Relaxed crystal structures

HfGe2N4 (P4122), relaxed in r2SCAN:
{"group": "P4_122", "cell": {"a": 6.062, "c": 8.469}, "sites": [["Ge", "4a", 0, 0.2405, 0], ["Hf", "4b", 0.5, 0.2414, 0], ["Ge", "4c", 0.2458, 0.2458, 0.375], ["N", "8d", 0.2355, 0.006, -0.0135], ["N", "8d", 0.241, 0.4893, 0.0041]]}

BaInGe4N7 (P63mc), relaxed in r2SCAN:
{"group": "P6_3mc", "cell": {"a": 6.214, "c": 10.108}, "sites": [["Ba", "2b", "2/3", "1/3", 0.5], ["In", "2b", "2/3", "1/3", 0.8746], ["Ge", "2a", 0, 0, 0.4457], ["Ge", "6c", 0.1734, 0.8266, 0.6842], ["N", "6c", 0.4961, 0.5039, 0.7448], ["N", "2a", 0, 0, 0.2534], ["N", "6c", 0.1609, 0.8391, 0.5029]]}

SrInGe4N7 (P63mc), relaxed in r2SCAN:
{"group": "P6_3mc", "cell": {"a": 6.18, "c": 10.057}, "sites": [["Sr", "2b", "2/3", "1/3", 0.5], ["In", "2b", "2/3", "1/3", 0.8711], ["Ge", "2a", 0, 0, 0.4411], ["Ge", "6c", 0.1733, 0.8267, 0.6802], ["N", "6c", 0.497, 0.503, 0.7402], ["N", "2a", 0, 0, 0.249], ["N", "6c", 0.1611, 0.8389, 0.4985]]}

SrInGe4N7 (P31c), no spin, relaxed in r2SCAN:
{"group": "P31c", "cell": {"a": 6.172, "c": 10.015}, "sites": [["Sr", "2b", "2/3", "1/3", 0.5], ["In", "2b", "2/3", "1/3", 0.8731], ["Ge", "2a", 0, 0, 0.4415], ["Ge", "6c", 0.1558, 0.8097, 0.6809], ["N", "6c", 0.5154, 0.5212, 0.7406], ["N", "2a", 0, 0, 0.2493], ["N", "6c", 0.1039, 0.7855, 0.4992]]}

PbInGe4N7 (P31c), relaxed in r2SCAN:
{"group": "P31c", "cell": {"a": 6.178, "c": 10.12}, "sites": [["Pb", "2b", "2/3", "1/3", 0.512], ["In", "2b", "2/3", "1/3", 0.8589], ["Ge", "2a", 0, 0, 0.4221], ["Ge", "6c", 0.1614, 0.8156, 0.6611], ["N", "6c", 0.5149, 0.5107, 0.7138], ["N", "2a", 0, 0, 0.2305], ["N", "6c", 0.1186, 0.7995, 0.4807]]}

TlSrGe4N7 (P31c), no spin, relaxed in r2SCAN:
{"group": "P31c", "cell": {"a": 6.239, "c": 10.106}, "sites": [["Sr", "2b", "2/3", "1/3", 0.5], ["Tl", "2b", "2/3", "1/3", 0.8699], ["Ge", "2a", 0, 0, 0.4342], ["Ge", "6c", 0.1513, 0.8058, 0.6735], ["N", "6c", 0.5186, 0.5267, 0.7282], ["N", "2a", 0, 0, 0.2435], ["N", "6c", 0.0831, 0.7748, 0.4946]]}

NaSnGe4N7 (P31c), no spin, relaxed in r2SCAN:
{"group": "P31c", "cell": {"a": 6.087, "c": 9.911}, "sites": [["Na", "2b", "2/3", "1/3", 0.505], ["Sn", "2b", "2/3", "1/3", 0.8774], ["Ge", "2a", 0, 0, 0.4463], ["Ge", "6c", 0.1597, 0.8126, 0.687], ["N", "6c", 0.5138, 0.5151, 0.7502], ["N", "2a", 0, 0, 0.2524], ["N", "6c", 0.1211, 0.7939, 0.5024]]}

BaPbIn2Ge8N14 (P3), relaxed in r2SCAN:
{"group": "P3", "cell": {"a": 6.193, "c": 10.09}, "sites": [["Pb", "1c", "2/3", "1/3", 0.5123], ["Ba", "1b", "1/3", "2/3", 0.9997], ["In", "1c", "2/3", "1/3", 0.8738], ["In", "1b", "1/3", "2/3", 0.3727], ["Ge", "1a", 0, 0, 0.4412], ["Ge", "1a", 0, 0, 0.9429], ["Ge", "3d", 0.1608, 0.8154, 0.6796], ["Ge", "3d", 0.8199, 0.1674, 0.1825], ["N", "3d", 0.5102, 0.5148, 0.7384], ["N", "3d", 0.509, 0.5053, 0.24], ["N", "1a", 0, 0, 0.25], ["N", "1a", 0, 0, 0.75], ["N", "3d", 0.1149, 0.7958, 0.4993], ["N", "3d", 0.8228, 0.1445, 0.0002]]}

SrPbIn2Ge8N14 (P3), relaxed in r2SCAN:
{"group": "P3", "cell": {"a": 6.171, "c": 10.05}, "sites": [["Pb", "1c", "2/3", "1/3", 0.5172], ["Sr", "1b", "1/3", "2/3", 0.0082], ["In", "1c", "2/3", "1/3", 0.8769], ["In", "1b", "1/3", "2/3", 0.3732], ["Ge", "1a", 0, 0, 0.4416], ["Ge", "1a", 0, 0, 0.9422], ["Ge", "3d", 0.1577, 0.812, 0.6813], ["Ge", "3d", 0.8103, 0.1569, 0.1817], ["N", "3d", 0.5143, 0.5183, 0.7402], ["N", "3d", 0.5177, 0.5178, 0.236], ["N", "1a", 0, 0, 0.2502], ["N", "1a", 0, 0, 0.7498], ["N", "3d", 0.1091, 0.79, 0.5001], ["N", "3d", 0.7876, 0.1058, -0.0002]]}

BaPbIn2Ge8N14 (Cm), relaxed in r2SCAN:
{"group": "Cm", "cell": {"a": 10.765, "b": 6.204, "c": 10.093, "beta": 90.04}, "sites": [["Ba", "2a", 0.0002, 0, 0], ["Pb", "2a", 0.2921, 0, 0.4995], ["In", "2a", 0.3336, 0, 0.1265], ["In", "2a", 0.9945, 0, 0.6258], ["Ge", "2a", 0.4936, 0, 0.8153], ["Ge", "2a", 0.6657, 0, 0.0536], ["Ge", "2a", 0.6674, 0, 0.5549], ["Ge", "2a", 0.8404, 0, 0.3169], ["Ge", "4b", 0.0787, 0.2417, 0.3151], ["Ge", "4b", 0.2548, 0.2402, 0.8152], ["N", "2a", 0.1646, 0, 0.2592], ["N", "2a", 0.176, 0, 0.7467], ["N", "2a", 0.5052, 0, 0.9974], ["N", "2a", 0.6665, 0, 0.2468], ["N", "2a", 0.6674, 0, 0.7464], ["N", "2a", 0.8281, 0, 0.4976], ["N", "4b", 0.0982, 0.2472, 0.497], ["N", "4b", 0.2445, 0.2562, 0.9966], ["N", "4b", 0.4175, 0.2493, 0.7605], ["N", "4b", 0.4193, 0.2585, 0.2527]]}

SrPbIn2Ge8N14 (P1), relaxed in r2SCAN:
{"group": "P1", "cell": {"a": 6.188, "b": 6.193, "c": 10.05, "alpha": 90.03, "beta": 90.08, "gamma": 120.07}, "sites": [["Pb", "1a", 0.6453, 0.3913, 0.4997], ["Sr", "1a", 0.3296, 0.6693, -0.0003], ["In", "1a", 0.6675, 0.3351, 0.8728], ["In", "1a", 0.3267, 0.6711, 0.3708], ["Ge", "1a", -0.0004, -0.0001, 0.442], ["Ge", "1a", -0.0008, 0.0037, 0.9426], ["Ge", "1a", 0.1672, 0.8198, 0.6822], ["Ge", "1a", 0.1789, 0.3472, 0.683], ["Ge", "1a", 0.654, 0.8379, 0.6824], ["Ge", "1a", 0.8134, 0.1595, 0.1805], ["Ge", "1a", 0.8408, 0.653, 0.1806], ["Ge", "1a", 0.3468, 0.1845, 0.1813], ["N", "1a", 0.5091, 0.5103, 0.7373], ["N", "1a", 0.4883, 0.992, 0.7448], ["N", "1a", 0.0188, 0.5021, 0.7513], ["N", "1a", 0.5219, 0.5038, 0.2492], ["N", "1a", 0.4844, -0.0051, 0.2323], ["N", "1a", 1.0036, 0.4865, 0.2316], ["N", "1a", 0.0001, -0.0007, 0.2504], ["N", "1a", 0.0007, 0.0014, 0.7499], ["N", "1a", 0.1282, 0.8068, 0.5004], ["N", "1a", 0.1903, 0.3202, 0.5005], ["N", "1a", 0.6752, 0.8268, 0.4995], ["N", "1a", 0.793, 0.1151, -0.0011], ["N", "1a", 0.8806, 0.6837, -0.0006], ["N", "1a", 0.3191, 0.212, 0.0004]]}

SrPbIn2Ge8N14 (P-4), relaxed in r2SCAN:
{"group": "P-4", "cell": {"a": 6.147, "c": 8.757}, "sites": [["Sr", "1b", 0, 0, 0.5], ["Pb", "1c", 0.5, 0.5, 0], ["In", "2g", 0, 0.5, 0.2497], ["Ge", "4h", 0.2598, 0.0094, 0.1304], ["Ge", "4h", 0.7601, 0.5109, 0.63], ["N", "1a", 0, 0, 0], ["N", "1d", 0.5, 0.5, 0.5], ["N", "2g", 0, 0.5, 0.9948], ["N", "2g", 0, 0.5, 0.5047], ["N", "4h", 0.2767, 0.2655, 0.2402], ["N", "4h", 0.2311, 0.7791, 0.263]]}
